Relaxed structures from a DFT study of an adlayer of CHC on Al/Ru-terminated RuAl(110)

They can include metastable forms and reference structures, such as a clean host or a free molecule. Learned potentials proposed many of the starting structures, and made any amorphous part.

A slab (Al32C2HRu32), relaxed in rev-vdW-DF2 with the first 32 atoms held:
67
Lattice="10.3674 0 0 -3.4558 9.7744 0 0 0 22.5" pbc="T T F"
Ru 0.864 1.222 6
Al 3.456 1.222 6
Ru 6.048 1.222 6
Al 8.639 1.222 6
Al 0 3.665 6
Ru 2.592 3.665 6
Al 5.184 3.665 6
Ru 7.776 3.665 6
Ru -0.864 6.109 6
Al 1.728 6.109 6
Ru 4.32 6.109 6
Al 6.912 6.109 6
Al -1.728 8.553 6
Ru 0.864 8.553 6
Al 3.456 8.553 6
Ru 6.048 8.553 6
Al 0 0 8.116
Ru 2.592 0 8.116
Al 5.184 0 8.116
Ru 7.776 0 8.116
Ru -0.864 2.444 8.116
Al 1.728 2.444 8.116
Ru 4.32 2.444 8.116
Al 6.912 2.444 8.116
Al -1.728 4.887 8.116
Ru 0.864 4.887 8.116
Al 3.456 4.887 8.116
Ru 6.048 4.887 8.116
Ru -2.592 7.331 8.116
Al 0 7.331 8.116
Ru 2.592 7.331 8.116
Al 5.184 7.331 8.116
Ru 0.867 1.223 10.214
Al 3.462 1.231 10.225
Ru 6.052 1.22 10.205
Al 8.646 1.22 10.215
Al 0.006 3.662 10.206
Ru 2.593 3.671 10.213
Al 5.177 3.655 10.166
Ru 7.768 3.665 10.218
Ru -0.873 6.108 10.211
Al 1.722 6.107 10.206
Ru 4.32 6.106 10.223
Al 6.913 6.099 10.235
Ru 6.059 8.539 10.24
Al -1.713 8.56 10.204
Ru 0.864 8.557 10.207
Al 3.451 8.556 10.205
Ru 2.579 0.016 12.3
Ru 7.724 0.028 12.302
Al 5.135 0.059 12.344
Ru -0.818 2.429 12.301
Ru 4.393 2.531 12.297
Al -1.702 4.851 12.304
Ru 0.856 4.891 12.302
Al -0.053 7.326 12.339
Ru 2.503 7.373 12.292
Al 5.025 7.385 12.317
Al 6.97 2.445 12.353
Al 1.782 2.453 12.36
Al 3.421 4.934 12.352
Ru 6.034 4.875 12.408
Ru -2.585 7.338 12.368
Al 6.891 9.765 12.355
C 6.374 6.31 13.638
C 6.541 7.567 14.065
H 6.36 8.149 14.965

A slab (Al32C2HRu32), relaxed in rev-vdW-DF2 with the first 32 atoms held:
67
Lattice="10.3674 0 0 -3.4558 9.7744 0 0 0 22.5" pbc="T T F"
Ru 0.864 1.222 6
Al 3.456 1.222 6
Ru 6.048 1.222 6
Al 8.639 1.222 6
Al 0 3.665 6
Ru 2.592 3.665 6
Al 5.184 3.665 6
Ru 7.776 3.665 6
Ru -0.864 6.109 6
Al 1.728 6.109 6
Ru 4.32 6.109 6
Al 6.912 6.109 6
Al -1.728 8.553 6
Ru 0.864 8.553 6
Al 3.456 8.553 6
Ru 6.048 8.553 6
Al 0 0 8.116
Ru 2.592 0 8.116
Al 5.184 0 8.116
Ru 7.776 0 8.116
Ru -0.864 2.444 8.116
Al 1.728 2.444 8.116
Ru 4.32 2.444 8.116
Al 6.912 2.444 8.116
Al -1.728 4.887 8.116
Ru 0.864 4.887 8.116
Al 3.456 4.887 8.116
Ru 6.048 4.887 8.116
Ru -2.592 7.331 8.116
Al 0 7.331 8.116
Ru 2.592 7.331 8.116
Al 5.184 7.331 8.116
Ru 0.867 1.215 10.207
Al 3.458 1.221 10.237
Ru 6.048 1.221 10.203
Al 8.64 1.218 10.213
Al 0.014 3.656 10.19
Ru 2.599 3.665 10.207
Al 5.185 3.661 10.169
Ru 7.783 3.682 10.243
Ru -0.878 6.096 10.243
Al 1.731 6.11 10.213
Ru 4.333 6.113 10.229
Al 6.917 6.105 10.233
Ru 6.048 8.539 10.229
Al -1.724 8.553 10.169
Ru 0.864 8.553 10.203
Al 3.447 8.559 10.201
Al 5.116 0.048 12.343
Ru 7.715 0.009 12.304
Ru -0.788 2.437 12.29
Al 1.828 2.373 12.346
Al 6.989 2.438 12.32
Ru 4.409 2.53 12.297
Ru 0.895 4.818 12.29
Al 0.03 7.26 12.32
Ru 2.562 7.385 12.304
Al 5.103 7.387 12.327
Ru -0.916 9.662 12.296
Al 10.299 0.031 12.354
Al -1.63 4.818 12.398
Al 3.404 4.941 12.354
Ru 5.967 4.904 12.39
Ru 7.733 7.401 12.39
C 7.485 5.704 13.585
C 6.376 6.488 13.816
H 5.95 6.79 14.778

A slab (Al32C2HRu32), relaxed in rev-vdW-DF2 with the first 32 atoms held:
67
Lattice="10.3674 0 0 -3.4558 9.7744 0 0 0 22.5" pbc="T T F"
Ru 0.864 1.222 6
Al 3.456 1.222 6
Ru 6.048 1.222 6
Al 8.639 1.222 6
Al 0 3.665 6
Ru 2.592 3.665 6
Al 5.184 3.665 6
Ru 7.776 3.665 6
Ru -0.864 6.109 6
Al 1.728 6.109 6
Ru 4.32 6.109 6
Al 6.912 6.109 6
Al -1.728 8.553 6
Ru 0.864 8.553 6
Al 3.456 8.553 6
Ru 6.048 8.553 6
Al 0 0 8.116
Ru 2.592 0 8.116
Al 5.184 0 8.116
Ru 7.776 0 8.116
Ru -0.864 2.444 8.116
Al 1.728 2.444 8.116
Ru 4.32 2.444 8.116
Al 6.912 2.444 8.116
Al -1.728 4.887 8.116
Ru 0.864 4.887 8.116
Al 3.456 4.887 8.116
Ru 6.048 4.887 8.116
Ru -2.592 7.331 8.116
Al 0 7.331 8.116
Ru 2.592 7.331 8.116
Al 5.184 7.331 8.116
Ru 0.863 1.227 10.203
Al 3.454 1.232 10.219
Al 8.637 1.221 10.219
Al -0.004 3.671 10.209
Ru 2.581 3.673 10.204
Al 5.174 3.663 10.219
Ru 7.781 3.676 10.2
Ru -0.867 6.111 10.208
Al 1.722 6.111 10.209
Ru 4.314 6.108 10.203
Al 6.909 6.113 10.21
Ru 0.855 8.543 10.199
Al -1.733 8.553 10.21
Al 3.455 8.555 10.219
Ru 6.042 8.556 10.225
Ru 6.043 1.225 10.263
Al -0.001 0.022 12.327
Ru -0.825 2.478 12.296
Al 1.754 2.453 12.313
Al 6.975 2.54 12.333
Ru 0.857 4.892 12.306
Al 3.455 4.859 12.314
Ru 6.039 4.916 12.291
Al 8.631 4.905 12.344
Al -0.02 7.333 12.344
Ru 2.573 7.282 12.296
Al 5.163 7.324 12.328
Ru 7.768 7.336 12.308
Al 1.658 9.682 12.332
Ru -0.894 9.772 12.29
Ru 7.76 0.011 12.405
Ru 4.35 2.421 12.386
C 6.612 0.822 13.639
C 5.521 1.591 13.915
H 5.176 1.833 14.931

A slab (Al32C4H2Ru32), relaxed in rev-vdW-DF2 with the first 32 atoms held:
70
Lattice="10.3674 0 0 -3.4558 9.7744 0 0 0 22.5" pbc="T T F"
Ru 0.864 1.222 6
Al 3.456 1.222 6
Ru 6.048 1.222 6
Al 8.639 1.222 6
Al 0 3.665 6
Ru 2.592 3.665 6
Al 5.184 3.665 6
Ru 7.776 3.665 6
Ru -0.864 6.109 6
Al 1.728 6.109 6
Ru 4.32 6.109 6
Al 6.912 6.109 6
Al -1.728 8.553 6
Ru 0.864 8.553 6
Al 3.456 8.553 6
Ru 6.048 8.553 6
Al 0 0 8.116
Ru 2.592 0 8.116
Al 5.184 0 8.116
Ru 7.776 0 8.116
Ru -0.864 2.444 8.116
Al 1.728 2.444 8.116
Ru 4.32 2.444 8.116
Al 6.912 2.444 8.116
Al -1.728 4.887 8.116
Ru 0.864 4.887 8.116
Al 3.456 4.887 8.116
Ru 6.048 4.887 8.116
Ru -2.592 7.331 8.116
Al 0 7.331 8.116
Ru 2.592 7.331 8.116
Al 5.184 7.331 8.116
Ru 0.852 1.227 10.237
Al 3.46 1.239 10.22
Ru 6.055 1.215 10.213
Al 8.638 1.217 10.238
Al 0.004 3.673 10.196
Ru 2.592 3.676 10.213
Al 5.168 3.658 10.154
Ru 7.767 3.657 10.223
Ru -0.869 6.109 10.209
Al 1.725 6.116 10.218
Ru 4.325 6.112 10.229
Al 6.913 6.092 10.235
Al 3.448 8.545 10.164
Al -1.707 8.557 10.198
Ru 0.863 8.563 10.204
Ru 6.059 8.536 10.26
Al 1.78 2.431 12.347
Al 6.922 2.445 12.323
Ru 4.354 2.558 12.293
Al -1.706 4.829 12.305
Ru 0.862 4.873 12.297
Al 0.001 7.285 12.343
Ru 2.556 7.452 12.284
Al -3.349 9.692 12.34
Ru -0.802 9.748 12.293
Ru 7.741 0.002 12.394
Al 5.159 0.113 12.366
Ru -0.824 2.45 12.376
Ru 6.027 4.847 12.393
Al 3.404 4.979 12.367
Ru -2.548 7.314 12.37
Al 5.09 7.354 12.365
C 8.962 0.748 13.673
C 6.444 6.215 13.681
C -0.31 1.362 14.117
C 6.734 7.418 14.159
H 0.292 1.414 15.021
H 6.571 8.015 15.052

A slab (Al32C4H2Ru32), relaxed in rev-vdW-DF2 with the first 32 atoms held:
70
Lattice="10.3674 0 0 -3.4558 9.7744 0 0 0 22.5" pbc="T T F"
Ru 0.864 1.222 6
Al 3.456 1.222 6
Ru 6.048 1.222 6
Al 8.639 1.222 6
Al 0 3.665 6
Ru 2.592 3.665 6
Al 5.184 3.665 6
Ru 7.776 3.665 6
Ru -0.864 6.109 6
Al 1.728 6.109 6
Ru 4.32 6.109 6
Al 6.912 6.109 6
Al -1.728 8.553 6
Ru 0.864 8.553 6
Al 3.456 8.553 6
Ru 6.048 8.553 6
Al 0 0 8.116
Ru 2.592 0 8.116
Al 5.184 0 8.116
Ru 7.776 0 8.116
Ru -0.864 2.444 8.116
Al 1.728 2.444 8.116
Ru 4.32 2.444 8.116
Al 6.912 2.444 8.116
Al -1.728 4.887 8.116
Ru 0.864 4.887 8.116
Al 3.456 4.887 8.116
Ru 6.048 4.887 8.116
Ru -2.592 7.331 8.116
Al 0 7.331 8.116
Ru 2.592 7.331 8.116
Al 5.184 7.331 8.116
Ru 0.858 1.215 10.218
Al 3.445 1.221 10.169
Ru 6.041 1.214 10.218
Al 8.628 1.221 10.168
Al 0.004 3.666 10.226
Ru 2.596 3.656 10.201
Al 5.187 3.665 10.226
Ru 7.78 3.656 10.201
Ru -0.841 6.127 10.234
Al 1.753 6.096 10.159
Ru 4.343 6.127 10.234
Al 6.936 6.096 10.158
Al -1.718 8.554 10.23
Al 3.467 8.553 10.23
Ru 0.865 8.539 10.266
Ru 6.048 8.539 10.266
Al 5.115 0.029 12.293
Al 10.298 0.03 12.292
Ru 4.202 2.386 12.294
Ru 9.385 2.386 12.294
Al -1.57 4.851 12.319
Ru 1.015 4.936 12.282
Al 3.612 4.852 12.319
Ru 6.2 4.936 12.281
Ru 2.518 0.089 12.404
Ru 7.701 0.09 12.405
Al 1.597 2.49 12.354
Al 6.779 2.49 12.354
Al 0.069 7.281 12.424
Ru 2.569 7.312 12.372
Al 5.251 7.282 12.421
Ru 7.752 7.31 12.371
C -1.165 8.179 13.616
C 4.021 8.18 13.617
C -2.326 8.897 13.803
C 2.861 8.897 13.806
H -2.781 9.198 14.753
H 2.406 9.199 14.756

A slab (Al32C4H2Ru32), relaxed in rev-vdW-DF2 with the first 32 atoms held:
70
Lattice="10.3674 0 0 -3.4558 9.7744 0 0 0 22.5" pbc="T T F"
Ru 0.864 1.222 6
Al 3.456 1.222 6
Ru 6.048 1.222 6
Al 8.639 1.222 6
Al 0 3.665 6
Ru 2.592 3.665 6
Al 5.184 3.665 6
Ru 7.776 3.665 6
Ru -0.864 6.109 6
Al 1.728 6.109 6
Ru 4.32 6.109 6
Al 6.912 6.109 6
Al -1.728 8.553 6
Ru 0.864 8.553 6
Al 3.456 8.553 6
Ru 6.048 8.553 6
Al 0 0 8.116
Ru 2.592 0 8.116
Al 5.184 0 8.116
Ru 7.776 0 8.116
Ru -0.864 2.444 8.116
Al 1.728 2.444 8.116
Ru 4.32 2.444 8.116
Al 6.912 2.444 8.116
Al -1.728 4.887 8.116
Ru 0.864 4.887 8.116
Al 3.456 4.887 8.116
Ru 6.048 4.887 8.116
Ru -2.592 7.331 8.116
Al 0 7.331 8.116
Ru 2.592 7.331 8.116
Al 5.184 7.331 8.116
Al 3.434 1.216 10.149
Ru 0.86 1.232 10.206
Ru 6.035 1.205 10.24
Al 8.644 1.216 10.161
Al 5.177 3.649 10.229
Al -0.012 3.668 10.234
Ru 2.588 3.663 10.214
Ru 7.762 3.659 10.207
Ru -0.856 6.119 10.205
Al 1.73 6.11 10.174
Al 6.942 6.11 10.189
Al 3.473 8.54 10.237
Ru 6.041 8.54 10.244
Al -1.717 8.568 10.217
Ru 0.883 8.558 10.219
Ru 4.348 6.101 10.284
Al 5.145 0.045 12.34
Ru 2.615 0.143 12.295
Ru 9.429 2.327 12.29
Al 6.853 2.451 12.312
Al 3.366 4.899 12.313
Ru 0.847 5.014 12.295
Ru -2.514 7.278 12.288
Al -3.378 9.71 12.319
Ru 7.76 0.074 12.395
Ru 4.233 2.433 12.4
Al 1.612 2.545 12.358
Al 8.66 4.798 12.35
Ru 6.09 4.896 12.38
Al 5.33 7.284 12.407
Ru 2.526 7.37 12.391
Al -0.031 7.462 12.369
C 4.067 8.123 13.603
C 4.744 3.774 13.682
C 2.981 8.931 13.831
C 5.108 4.951 14.188
H 2.546 9.252 14.783
H 4.971 5.538 15.093

A slab (Al32C4H2Ru32), relaxed in rev-vdW-DF2 with the first 32 atoms held:
70
Lattice="10.3674 0 0 -3.4558 9.7744 0 0 0 22.5" pbc="T T F"
Ru 0.864 1.222 6
Al 3.456 1.222 6
Ru 6.048 1.222 6
Al 8.639 1.222 6
Al 0 3.665 6
Ru 2.592 3.665 6
Al 5.184 3.665 6
Ru 7.776 3.665 6
Ru -0.864 6.109 6
Al 1.728 6.109 6
Ru 4.32 6.109 6
Al 6.912 6.109 6
Al -1.728 8.553 6
Ru 0.864 8.553 6
Al 3.456 8.553 6
Ru 6.048 8.553 6
Al 0 0 8.116
Ru 2.592 0 8.116
Al 5.184 0 8.116
Ru 7.776 0 8.116
Ru -0.864 2.444 8.116
Al 1.728 2.444 8.116
Ru 4.32 2.444 8.116
Al 6.912 2.444 8.116
Al -1.728 4.887 8.116
Ru 0.864 4.887 8.116
Al 3.456 4.887 8.116
Ru 6.048 4.887 8.116
Ru -2.592 7.331 8.116
Al 0 7.331 8.116
Ru 2.592 7.331 8.116
Al 5.184 7.331 8.116
Ru 0.87 1.231 10.208
Al 3.458 1.232 10.17
Ru 6.059 1.201 10.242
Al 8.649 1.23 10.199
Al -0.003 3.674 10.219
Ru 2.592 3.666 10.203
Al 5.186 3.658 10.22
Ru 7.776 3.666 10.209
Ru -0.875 6.129 10.242
Al 1.726 6.098 10.17
Ru 4.314 6.1 10.208
Al 6.902 6.101 10.199
Al 3.464 8.538 10.236
Al -1.737 8.568 10.236
Ru 0.864 8.553 10.237
Ru 6.048 8.552 10.212
Al 5.05 0.036 12.343
Al 10.303 0.039 12.285
Ru 4.208 2.427 12.287
Ru 9.452 2.473 12.3
Ru 0.977 4.903 12.288
Ru 6.101 4.858 12.3
Al 0.133 7.293 12.342
Al 5.248 7.292 12.284
Ru 2.529 0.042 12.394
Ru 7.78 0.006 12.372
Al 6.853 2.433 12.36
Al 1.635 2.466 12.356
Al -1.668 4.898 12.362
Al 3.55 4.865 12.355
Ru 2.656 7.288 12.395
Ru 7.771 7.324 12.372
C -1.188 8.4 13.665
C 2.918 8.704 13.666
C 6.572 0.174 14.097
C -1.385 7.154 14.096
H 6.396 0.762 14.995
H -1.208 6.567 14.994

A slab (Al32C6H3Ru32), relaxed in rev-vdW-DF2 with the first 32 atoms held:
73
Lattice="10.3674 0 0 -3.4558 9.7744 0 0 0 22.5" pbc="T T F"
Ru 0.864 1.222 6
Al 3.456 1.222 6
Ru 6.048 1.222 6
Al 8.639 1.222 6
Al 0 3.665 6
Ru 2.592 3.665 6
Al 5.184 3.665 6
Ru 7.776 3.665 6
Ru -0.864 6.109 6
Al 1.728 6.109 6
Ru 4.32 6.109 6
Al 6.912 6.109 6
Al -1.728 8.553 6
Ru 0.864 8.553 6
Al 3.456 8.553 6
Ru 6.048 8.553 6
Al 0 0 8.116
Ru 2.592 0 8.116
Al 5.184 0 8.116
Ru 7.776 0 8.116
Ru -0.864 2.444 8.116
Al 1.728 2.444 8.116
Ru 4.32 2.444 8.116
Al 6.912 2.444 8.116
Al -1.728 4.887 8.116
Ru 0.864 4.887 8.116
Al 3.456 4.887 8.116
Ru 6.048 4.887 8.116
Ru -2.592 7.331 8.116
Al 0 7.331 8.116
Ru 2.592 7.331 8.116
Al 5.184 7.331 8.116
Al 3.436 1.211 10.124
Ru 0.86 1.22 10.222
Ru 6.03 1.211 10.228
Al 8.632 1.215 10.164
Al 5.174 3.647 10.218
Al -0.01 3.664 10.219
Ru 2.593 3.651 10.208
Ru 7.761 3.66 10.206
Ru -0.829 6.131 10.232
Al 1.763 6.103 10.172
Al 6.968 6.112 10.169
Al 3.475 8.541 10.234
Al -1.712 8.562 10.226
Ru 4.374 6.097 10.277
Ru 0.867 8.546 10.258
Ru 6.052 8.539 10.261
Al 5.151 0.016 12.328
Al 10.317 0.05 12.296
Al 6.816 2.448 12.317
Ru 9.377 2.403 12.282
Al -1.686 4.868 12.315
Ru 0.892 4.948 12.276
Al 3.407 4.871 12.306
Ru 7.722 0.084 12.404
Ru 2.57 0.178 12.392
Ru 4.2 2.38 12.391
Al 1.569 2.536 12.368
Ru 6.118 4.915 12.356
Al 0.104 7.332 12.443
Ru 2.594 7.343 12.37
Al 5.324 7.298 12.444
Ru -2.535 7.388 12.372
C 4.073 8.152 13.637
C -1.104 8.277 13.63
C 4.823 3.703 13.659
C 2.935 8.894 13.837
C -2.258 9 13.813
C 5.242 4.844 14.205
H 2.484 9.215 14.782
H -2.706 9.321 14.761
H 5.157 5.385 15.145

A slab (Al32C6H3Ru32), relaxed in rev-vdW-DF2 with the first 32 atoms held:
73
Lattice="10.3674 0 0 -3.4558 9.7744 0 0 0 22.5" pbc="T T F"
Ru 0.864 1.222 6
Al 3.456 1.222 6
Ru 6.048 1.222 6
Al 8.639 1.222 6
Al 0 3.665 6
Ru 2.592 3.665 6
Al 5.184 3.665 6
Ru 7.776 3.665 6
Ru -0.864 6.109 6
Al 1.728 6.109 6
Ru 4.32 6.109 6
Al 6.912 6.109 6
Al -1.728 8.553 6
Ru 0.864 8.553 6
Al 3.456 8.553 6
Ru 6.048 8.553 6
Al 0 0 8.116
Ru 2.592 0 8.116
Al 5.184 0 8.116
Ru 7.776 0 8.116
Ru -0.864 2.444 8.116
Al 1.728 2.444 8.116
Ru 4.32 2.444 8.116
Al 6.912 2.444 8.116
Al -1.728 4.887 8.116
Ru 0.864 4.887 8.116
Al 3.456 4.887 8.116
Ru 6.048 4.887 8.116
Ru -2.592 7.331 8.116
Al 0 7.331 8.116
Ru 2.592 7.331 8.116
Al 5.184 7.331 8.116
Al 3.48 1.208 10.15
Ru 0.885 1.22 10.248
Ru 6.056 1.234 10.213
Al 8.647 1.223 10.169
Al 0.008 3.656 10.225
Al 5.174 3.668 10.227
Ru 7.77 3.672 10.239
Al 1.729 6.096 10.164
Ru 4.32 6.098 10.225
Al 6.903 6.12 10.154
Al -1.726 8.541 10.225
Ru 0.851 8.534 10.23
Al 3.456 8.556 10.208
Ru 6.053 8.554 10.209
Ru 2.598 3.648 10.273
Ru -0.867 6.113 10.26
Al 10.331 0.045 12.278
Ru 7.817 0.05 12.282
Al 6.954 2.43 12.328
Al 8.599 4.925 12.329
Ru 2.551 7.279 12.266
Al 5.081 7.385 12.332
Al 1.818 9.698 12.331
Ru 2.62 0.039 12.355
Ru 4.377 2.324 12.379
Al 1.801 2.394 12.402
Ru 9.457 2.464 12.382
Ru 0.828 4.918 12.365
Al 3.387 4.924 12.357
Ru 6.089 4.922 12.37
Al 0.041 7.28 12.426
Ru 7.642 7.343 12.388
C 0.575 3.263 13.621
C 4.582 4.034 13.583
C -1.217 8.143 13.61
C 5.732 3.32 13.812
C -0.533 4.059 13.82
C -2.265 9.009 13.795
H -2.693 9.347 14.746
H 6.168 3.032 14.775
H -0.967 4.374 14.776

A slab (Al32C6H3Ru32), relaxed in rev-vdW-DF2 with the first 32 atoms held:
73
Lattice="10.3674 0 0 -3.4558 9.7744 0 0 0 22.5" pbc="T T F"
Ru 0.864 1.222 6
Al 3.456 1.222 6
Ru 6.048 1.222 6
Al 8.639 1.222 6
Al 0 3.665 6
Ru 2.592 3.665 6
Al 5.184 3.665 6
Ru 7.776 3.665 6
Ru -0.864 6.109 6
Al 1.728 6.109 6
Ru 4.32 6.109 6
Al 6.912 6.109 6
Al -1.728 8.553 6
Ru 0.864 8.553 6
Al 3.456 8.553 6
Ru 6.048 8.553 6
Al 0 0 8.116
Ru 2.592 0 8.116
Al 5.184 0 8.116
Ru 7.776 0 8.116
Ru -0.864 2.444 8.116
Al 1.728 2.444 8.116
Ru 4.32 2.444 8.116
Al 6.912 2.444 8.116
Al -1.728 4.887 8.116
Ru 0.864 4.887 8.116
Al 3.456 4.887 8.116
Ru 6.048 4.887 8.116
Ru -2.592 7.331 8.116
Al 0 7.331 8.116
Ru 2.592 7.331 8.116
Al 5.184 7.331 8.116
Al 3.487 1.2 10.152
Ru 6.065 1.241 10.226
Al 8.655 1.219 10.166
Al 0.006 3.661 10.224
Al 5.189 3.666 10.229
Al 1.736 6.096 10.166
Ru 4.329 6.103 10.209
Al 6.909 6.111 10.157
Al -1.727 8.548 10.229
Ru 0.852 8.53 10.226
Ru 6.056 8.546 10.209
Al 3.456 8.553 10.212
Ru 0.894 1.228 10.25
Ru 2.595 3.635 10.25
Ru 7.768 3.66 10.255
Ru -0.862 6.118 10.255
Al 10.34 0.042 12.266
Ru 7.822 0.051 12.279
Al 3.407 4.899 12.266
Al 8.585 4.926 12.288
Ru 2.56 7.27 12.279
Al 1.82 9.71 12.297
Ru 2.631 0.041 12.375
Al 1.787 2.402 12.444
Ru 4.295 2.394 12.375
Al 6.98 2.413 12.419
Ru 9.466 2.463 12.372
Ru 0.834 4.917 12.372
Ru 5.999 5.003 12.398
Al 0.052 7.277 12.419
Ru 7.651 7.338 12.398
Al 5.077 7.406 12.358
C 0.543 3.282 13.64
C 5.766 3.305 13.624
C -1.193 8.125 13.624
C 4.602 4.01 13.791
C -0.575 4.072 13.806
C -2.247 8.986 13.791
H 4.123 4.311 14.729
H -2.691 9.338 14.729
H -1.027 4.393 14.753

A slab (Al32C6H3Ru32), relaxed in rev-vdW-DF2 with the first 32 atoms held:
73
Lattice="10.3674 0 0 -3.4558 9.7744 0 0 0 22.5" pbc="T T F"
Ru 0.864 1.222 6
Al 3.456 1.222 6
Ru 6.048 1.222 6
Al 8.639 1.222 6
Al 0 3.665 6
Ru 2.592 3.665 6
Al 5.184 3.665 6
Ru 7.776 3.665 6
Ru -0.864 6.109 6
Al 1.728 6.109 6
Ru 4.32 6.109 6
Al 6.912 6.109 6
Al -1.728 8.553 6
Ru 0.864 8.553 6
Al 3.456 8.553 6
Ru 6.048 8.553 6
Al 0 0 8.116
Ru 2.592 0 8.116
Al 5.184 0 8.116
Ru 7.776 0 8.116
Ru -0.864 2.444 8.116
Al 1.728 2.444 8.116
Ru 4.32 2.444 8.116
Al 6.912 2.444 8.116
Al -1.728 4.887 8.116
Ru 0.864 4.887 8.116
Al 3.456 4.887 8.116
Ru 6.048 4.887 8.116
Ru -2.592 7.331 8.116
Al 0 7.331 8.116
Ru 2.592 7.331 8.116
Al 5.184 7.331 8.116
Al 5.181 3.671 10.121
Ru 6.05 1.225 10.224
Al 8.645 1.206 10.239
Al 3.472 1.255 10.222
Ru 7.775 3.647 10.225
Al 0.009 3.675 10.189
Ru 2.604 3.677 10.22
Ru -0.867 6.11 10.221
Al 1.73 6.123 10.209
Ru 4.328 6.106 10.228
Al 6.91 6.075 10.231
Al -1.719 8.536 10.192
Al 3.447 8.539 10.156
Ru 0.843 8.574 10.219
Ru 0.873 1.212 10.278
Ru 6.061 8.527 10.253
Al 5.201 0.071 12.314
Al 6.95 2.405 12.342
Al 1.744 2.567 12.325
Al 8.637 4.807 12.31
Ru 0.824 4.941 12.292
Al -0.018 7.359 12.344
Ru 2.563 7.432 12.284
Ru 2.616 0.031 12.38
Ru -0.801 2.437 12.393
Ru 4.364 2.563 12.424
Ru 5.993 4.781 12.401
Al 3.38 4.984 12.366
Al 5.101 7.314 12.363
Ru 7.787 7.282 12.367
Al -3.399 9.667 12.358
Ru 4.294 9.739 12.389
C 8.903 0.754 13.71
C 3.409 1.489 13.723
C 6.468 6.144 13.686
C -0.476 1.481 14.214
C 6.807 7.315 14.205
C 2.699 0.555 14.344
H 0.085 1.584 15.139
H 6.671 7.884 15.122
H 2.398 0.258 15.346

A slab (Al32C8H4Ru32), relaxed in rev-vdW-DF2 with the first 32 atoms held:
76
Lattice="10.3674 0 0 -3.4558 9.7744 0 0 0 22.5" pbc="T T F"
Ru 0.864 1.222 6
Al 3.456 1.222 6
Ru 6.048 1.222 6
Al 8.639 1.222 6
Al 0 3.665 6
Ru 2.592 3.665 6
Al 5.184 3.665 6
Ru 7.776 3.665 6
Ru -0.864 6.109 6
Al 1.728 6.109 6
Ru 4.32 6.109 6
Al 6.912 6.109 6
Al -1.728 8.553 6
Ru 0.864 8.553 6
Al 3.456 8.553 6
Ru 6.048 8.553 6
Al 0 0 8.116
Ru 2.592 0 8.116
Al 5.184 0 8.116
Ru 7.776 0 8.116
Ru -0.864 2.444 8.116
Al 1.728 2.444 8.116
Ru 4.32 2.444 8.116
Al 6.912 2.444 8.116
Al -1.728 4.887 8.116
Ru 0.864 4.887 8.116
Al 3.456 4.887 8.116
Ru 6.048 4.887 8.116
Ru -2.592 7.331 8.116
Al 0 7.331 8.116
Ru 2.592 7.331 8.116
Al 5.184 7.331 8.116
Ru 0.88 1.235 10.241
Al 3.47 1.212 10.152
Ru 6.064 1.235 10.241
Al 8.653 1.212 10.152
Ru 2.585 3.646 10.241
Ru 7.768 3.646 10.241
Al -0.001 3.666 10.223
Al 5.182 3.666 10.223
Ru -0.848 6.122 10.241
Al 1.742 6.099 10.152
Ru 4.335 6.122 10.241
Al 6.926 6.099 10.151
Ru 0.857 8.533 10.241
Ru 6.041 8.534 10.241
Al -1.729 8.553 10.223
Al 3.455 8.553 10.223
Al 5.152 0.023 12.258
Al 10.335 0.023 12.26
Al 3.423 4.91 12.26
Al 8.607 4.91 12.26
Ru 2.583 0.046 12.37
Ru 7.766 0.046 12.369
Al 1.781 2.406 12.436
Ru 4.273 2.437 12.37
Al 6.965 2.406 12.437
Ru 9.457 2.437 12.37
Ru 0.854 4.933 12.37
Ru 6.038 4.934 12.37
Al 0.053 7.293 12.437
Ru 2.545 7.324 12.369
Al 5.236 7.294 12.435
Ru 7.728 7.324 12.37
C 0.555 3.273 13.644
C 5.739 3.274 13.643
C -1.174 8.159 13.643
C 4.011 8.16 13.643
C -0.56 4.061 13.79
C 4.623 4.061 13.79
C -2.288 8.949 13.79
C 2.896 8.948 13.79
H -1.031 4.394 14.722
H 4.152 4.394 14.722
H -2.759 9.283 14.722
H 2.424 9.282 14.721

A slab (Al32C8H4Ru32), relaxed in rev-vdW-DF2 with the first 32 atoms held:
76
Lattice="10.3674 0 0 -3.4558 9.7744 0 0 0 22.5" pbc="T T F"
Ru 0.864 1.222 6
Al 3.456 1.222 6
Ru 6.048 1.222 6
Al 8.639 1.222 6
Al 0 3.665 6
Ru 2.592 3.665 6
Al 5.184 3.665 6
Ru 7.776 3.665 6
Ru -0.864 6.109 6
Al 1.728 6.109 6
Ru 4.32 6.109 6
Al 6.912 6.109 6
Al -1.728 8.553 6
Ru 0.864 8.553 6
Al 3.456 8.553 6
Ru 6.048 8.553 6
Al 0 0 8.116
Ru 2.592 0 8.116
Al 5.184 0 8.116
Ru 7.776 0 8.116
Ru -0.864 2.444 8.116
Al 1.728 2.444 8.116
Ru 4.32 2.444 8.116
Al 6.912 2.444 8.116
Al -1.728 4.887 8.116
Ru 0.864 4.887 8.116
Al 3.456 4.887 8.116
Ru 6.048 4.887 8.116
Ru -2.592 7.331 8.116
Al 0 7.331 8.116
Ru 2.592 7.331 8.116
Al 5.184 7.331 8.116
Al -0.001 3.666 10.148
Al 5.183 3.665 10.149
Al 3.457 8.553 10.15
Ru 0.872 1.22 10.244
Al 3.475 1.218 10.217
Ru 6.056 1.22 10.244
Al 8.659 1.218 10.217
Ru 2.591 3.665 10.228
Ru 7.775 3.666 10.228
Ru -0.872 6.111 10.244
Al 1.709 6.112 10.217
Ru 4.312 6.11 10.244
Al 6.892 6.113 10.217
Al -1.727 8.553 10.15
Ru 0.864 8.552 10.27
Ru 6.048 8.553 10.27
Ru 2.561 0.018 12.342
Ru 7.743 0.017 12.342
Al 1.7 2.463 12.318
Al 6.884 2.462 12.317
Al -1.699 4.867 12.317
Al 3.484 4.868 12.317
Ru -2.56 7.312 12.342
Ru 2.624 7.313 12.342
Ru -0.875 2.509 12.364
Ru 4.31 2.51 12.364
Ru 0.875 4.822 12.364
Ru 6.058 4.821 12.364
Al -0.076 7.372 12.395
Al 5.108 7.37 12.395
Al -3.379 9.733 12.395
Al 1.804 9.734 12.395
C 4.027 0.837 13.597
C 9.21 0.836 13.595
C 1.157 6.495 13.596
C 6.341 6.494 13.597
C 2.908 1.61 13.809
C 8.091 1.609 13.808
C 2.276 5.721 13.808
C 7.461 5.721 13.808
H 2.482 1.913 14.773
H 7.666 1.911 14.773
H 2.701 5.419 14.773
H 7.887 5.418 14.773
